Relaxed structures from a DFT study of CH2CHCC adsorbed on Mo(110)

They can include metastable forms and reference structures, such as a clean host or a free molecule. Learned potentials proposed many of the starting structures, and made any amorphous part.

A slab (C4H3Mo64), relaxed in rev-vdW-DF2 with the first 32 atoms held:
71
Lattice="10.9074 0 0 -3.6358 10.2836 0 0 0 22.5" pbc="T T F"
Mo 0 0 6
Mo 2.727 0 6
Mo 5.454 0 6
Mo 8.181 0 6
Mo -0.909 2.571 6
Mo 1.818 2.571 6
Mo 4.545 2.571 6
Mo 7.272 2.571 6
Mo -1.818 5.142 6
Mo 0.909 5.142 6
Mo 3.636 5.142 6
Mo 6.363 5.142 6
Mo -2.727 7.713 6
Mo 0 7.713 6
Mo 2.727 7.713 6
Mo 5.454 7.713 6
Mo 0.909 1.285 8.226
Mo 3.636 1.285 8.226
Mo 6.363 1.285 8.226
Mo 9.089 1.285 8.226
Mo 0 3.856 8.226
Mo 2.727 3.856 8.226
Mo 5.454 3.856 8.226
Mo 8.181 3.856 8.226
Mo -0.909 6.427 8.226
Mo 1.818 6.427 8.226
Mo 4.545 6.427 8.226
Mo 7.272 6.427 8.226
Mo -1.818 8.998 8.226
Mo 0.909 8.998 8.226
Mo 3.636 8.998 8.226
Mo 6.363 8.998 8.226
Mo 9.982 2.537 10.427
Mo 3.642 5.163 10.444
Mo 7.262 10.271 10.444
Mo 2.721 0.011 10.47
Mo 5.45 0.004 10.461
Mo 1.8 2.568 10.467
Mo 4.537 2.571 10.467
Mo 7.268 2.575 10.461
Mo -1.813 5.142 10.472
Mo 0.919 5.146 10.47
Mo 6.361 5.141 10.456
Mo -2.72 7.717 10.469
Mo 0.008 7.719 10.475
Mo 2.744 7.727 10.456
Mo 5.46 7.711 10.469
Mo 4.539 10.28 10.47
Mo 0.926 1.305 12.641
Mo 3.688 1.267 12.647
Mo 6.372 1.288 12.602
Mo 9.108 1.294 12.586
Mo -0.092 3.871 12.591
Mo 5.463 3.869 12.613
Mo 8.148 3.861 12.596
Mo 1.838 6.444 12.628
Mo 4.567 6.42 12.601
Mo 7.277 6.435 12.612
Mo -1.808 9.017 12.613
Mo 0.88 9.03 12.608
Mo 3.628 8.978 12.589
Mo 6.362 9.016 12.604
Mo 2.788 3.818 12.686
Mo -0.955 6.494 12.746
C 0.364 5.526 13.985
C 1.272 4.506 14.193
C 2.316 2.294 14.437
H 1.307 1.775 14.623
C 2.25 3.717 14.848
H 3.088 1.722 14.993
H 2.902 4.101 15.638

A slab (C4H3Mo64), relaxed in rev-vdW-DF2 with the first 32 atoms held:
71
Lattice="10.9074 0 0 -3.6358 10.2836 0 0 0 22.5" pbc="T T F"
Mo 0 0 6
Mo 2.727 0 6
Mo 5.454 0 6
Mo 8.181 0 6
Mo -0.909 2.571 6
Mo 1.818 2.571 6
Mo 4.545 2.571 6
Mo 7.272 2.571 6
Mo -1.818 5.142 6
Mo 0.909 5.142 6
Mo 3.636 5.142 6
Mo 6.363 5.142 6
Mo -2.727 7.713 6
Mo 0 7.713 6
Mo 2.727 7.713 6
Mo 5.454 7.713 6
Mo 0.909 1.285 8.226
Mo 3.636 1.285 8.226
Mo 6.363 1.285 8.226
Mo 9.089 1.285 8.226
Mo 0 3.856 8.226
Mo 2.727 3.856 8.226
Mo 5.454 3.856 8.226
Mo 8.181 3.856 8.226
Mo -0.909 6.427 8.226
Mo 1.818 6.427 8.226
Mo 4.545 6.427 8.226
Mo 7.272 6.427 8.226
Mo -1.818 8.998 8.226
Mo 0.909 8.998 8.226
Mo 3.636 8.998 8.226
Mo 6.363 8.998 8.226
Mo 1.788 2.554 10.448
Mo 9.979 2.563 10.442
Mo -0.012 7.72 10.447
Mo 2.726 -0.001 10.456
Mo 5.455 0.001 10.453
Mo 4.561 2.556 10.454
Mo 7.271 2.574 10.456
Mo -1.808 5.133 10.478
Mo 0.91 5.129 10.473
Mo 3.643 5.141 10.469
Mo 6.356 5.148 10.48
Mo 2.732 7.719 10.453
Mo 5.459 7.719 10.457
Mo 8.177 7.707 10.471
Mo 4.541 10.281 10.467
Mo 7.27 10.277 10.476
Mo 0.92 1.284 12.576
Mo 3.667 1.274 12.615
Mo 6.381 1.298 12.614
Mo 9.112 1.334 12.599
Mo 2.847 3.748 12.587
Mo 8.239 3.865 12.62
Mo 7.265 6.429 12.613
Mo -0.982 6.484 12.62
Mo 1.715 6.519 12.596
Mo -1.816 8.989 12.614
Mo 0.897 9.022 12.604
Mo 3.631 9.007 12.597
Mo 6.328 8.993 12.593
Mo 5.581 3.825 12.672
Mo 0.078 3.943 12.743
Mo 4.471 6.365 12.725
C 1.496 4.819 13.963
C 2.818 5.216 14.163
C 5.214 5.286 14.641
H 5.262 4.15 14.718
C 3.886 5.81 14.894
H 6.032 5.722 15.227
H 3.71 6.596 15.634

A slab (C4H3Mo64), relaxed in rev-vdW-DF2 with the first 32 atoms held:
71
Lattice="10.9074 0 0 -3.6358 10.2836 0 0 0 22.5" pbc="T T F"
Mo 0 0 6
Mo 2.727 0 6
Mo 5.454 0 6
Mo 8.181 0 6
Mo -0.909 2.571 6
Mo 1.818 2.571 6
Mo 4.545 2.571 6
Mo 7.272 2.571 6
Mo -1.818 5.142 6
Mo 0.909 5.142 6
Mo 3.636 5.142 6
Mo 6.363 5.142 6
Mo -2.727 7.713 6
Mo 0 7.713 6
Mo 2.727 7.713 6
Mo 5.454 7.713 6
Mo 0.909 1.285 8.226
Mo 3.636 1.285 8.226
Mo 6.363 1.285 8.226
Mo 9.089 1.285 8.226
Mo 0 3.856 8.226
Mo 2.727 3.856 8.226
Mo 5.454 3.856 8.226
Mo 8.181 3.856 8.226
Mo -0.909 6.427 8.226
Mo 1.818 6.427 8.226
Mo 4.545 6.427 8.226
Mo 7.272 6.427 8.226
Mo -1.818 8.998 8.226
Mo 0.909 8.998 8.226
Mo 3.636 8.998 8.226
Mo 6.363 8.998 8.226
Mo 1.799 2.563 10.443
Mo 4.514 2.555 10.448
Mo 2.715 7.72 10.447
Mo 5.453 0 10.455
Mo 8.182 0.001 10.453
Mo -0.91 2.574 10.456
Mo 7.288 2.557 10.454
Mo 0.919 5.133 10.478
Mo 3.636 5.129 10.473
Mo 6.37 5.141 10.469
Mo 9.083 5.148 10.48
Mo -2.722 7.719 10.458
Mo -0.004 7.708 10.47
Mo 5.458 7.719 10.453
Mo -0.911 10.277 10.476
Mo 7.268 10.281 10.467
Mo 0.931 1.334 12.599
Mo 3.647 1.285 12.576
Mo 6.393 1.274 12.615
Mo 9.108 1.299 12.614
Mo 5.574 3.748 12.586
Mo 0.059 3.865 12.62
Mo -0.916 6.43 12.613
Mo 1.744 6.485 12.62
Mo 4.441 6.521 12.596
Mo -1.853 8.993 12.593
Mo 0.91 8.99 12.615
Mo 3.623 9.022 12.604
Mo 6.357 9.007 12.598
Mo 8.308 3.825 12.672
Mo 2.805 3.945 12.744
Mo 7.196 6.365 12.725
C 4.223 4.82 13.961
C 5.545 5.216 14.162
C 7.941 5.285 14.641
H 7.988 4.149 14.716
C 6.613 5.81 14.894
H 8.759 5.719 15.229
H 6.437 6.596 15.634

A slab (C4H3Mo64), relaxed in rev-vdW-DF2 with the first 32 atoms held:
71
Lattice="10.9074 0 0 -3.6358 10.2836 0 0 0 22.5" pbc="T T F"
Mo 0 0 6
Mo 2.727 0 6
Mo 5.454 0 6
Mo 8.181 0 6
Mo -0.909 2.571 6
Mo 1.818 2.571 6
Mo 4.545 2.571 6
Mo 7.272 2.571 6
Mo -1.818 5.142 6
Mo 0.909 5.142 6
Mo 3.636 5.142 6
Mo 6.363 5.142 6
Mo -2.727 7.713 6
Mo 0 7.713 6
Mo 2.727 7.713 6
Mo 5.454 7.713 6
Mo 0.909 1.285 8.226
Mo 3.636 1.285 8.226
Mo 6.363 1.285 8.226
Mo 9.089 1.285 8.226
Mo 0 3.856 8.226
Mo 2.727 3.856 8.226
Mo 5.454 3.856 8.226
Mo 8.181 3.856 8.226
Mo -0.909 6.427 8.226
Mo 1.818 6.427 8.226
Mo 4.545 6.427 8.226
Mo 7.272 6.427 8.226
Mo -1.818 8.998 8.226
Mo 0.909 8.998 8.226
Mo 3.636 8.998 8.226
Mo 6.363 8.998 8.226
Mo 5.466 0.037 10.435
Mo 10.894 0.014 10.444
Mo 4.562 2.589 10.439
Mo 5.448 7.711 10.448
Mo 2.752 0.004 10.478
Mo 8.186 0.003 10.452
Mo -0.895 2.564 10.475
Mo 1.835 2.554 10.481
Mo 7.285 2.578 10.469
Mo 0.897 5.138 10.48
Mo 3.628 5.138 10.464
Mo 6.355 5.143 10.463
Mo 9.075 5.134 10.462
Mo 0.007 7.708 10.467
Mo 2.72 7.718 10.473
Mo 8.165 7.7 10.456
Mo -1.938 8.93 12.541
Mo 6.362 1.29 12.573
Mo 9.116 1.279 12.606
Mo 0.028 3.841 12.595
Mo 2.718 3.843 12.61
Mo 5.436 3.823 12.596
Mo 8.182 3.879 12.595
Mo 4.543 6.42 12.615
Mo 7.215 6.398 12.596
Mo 3.671 9.003 12.592
Mo 6.319 9 12.607
Mo 3.583 1.249 12.709
Mo 0.908 1.25 12.688
Mo -0.917 6.446 12.682
Mo 1.881 6.399 12.72
Mo 1.007 9.054 12.66
C 0.538 7.367 13.939
C -0.47 8.356 14.118
C 2.468 0.57 14.555
C -0.211 9.703 14.62
H 1.399 0.285 14.756
H 2.73 1.364 15.271
H 0.588 9.798 15.369
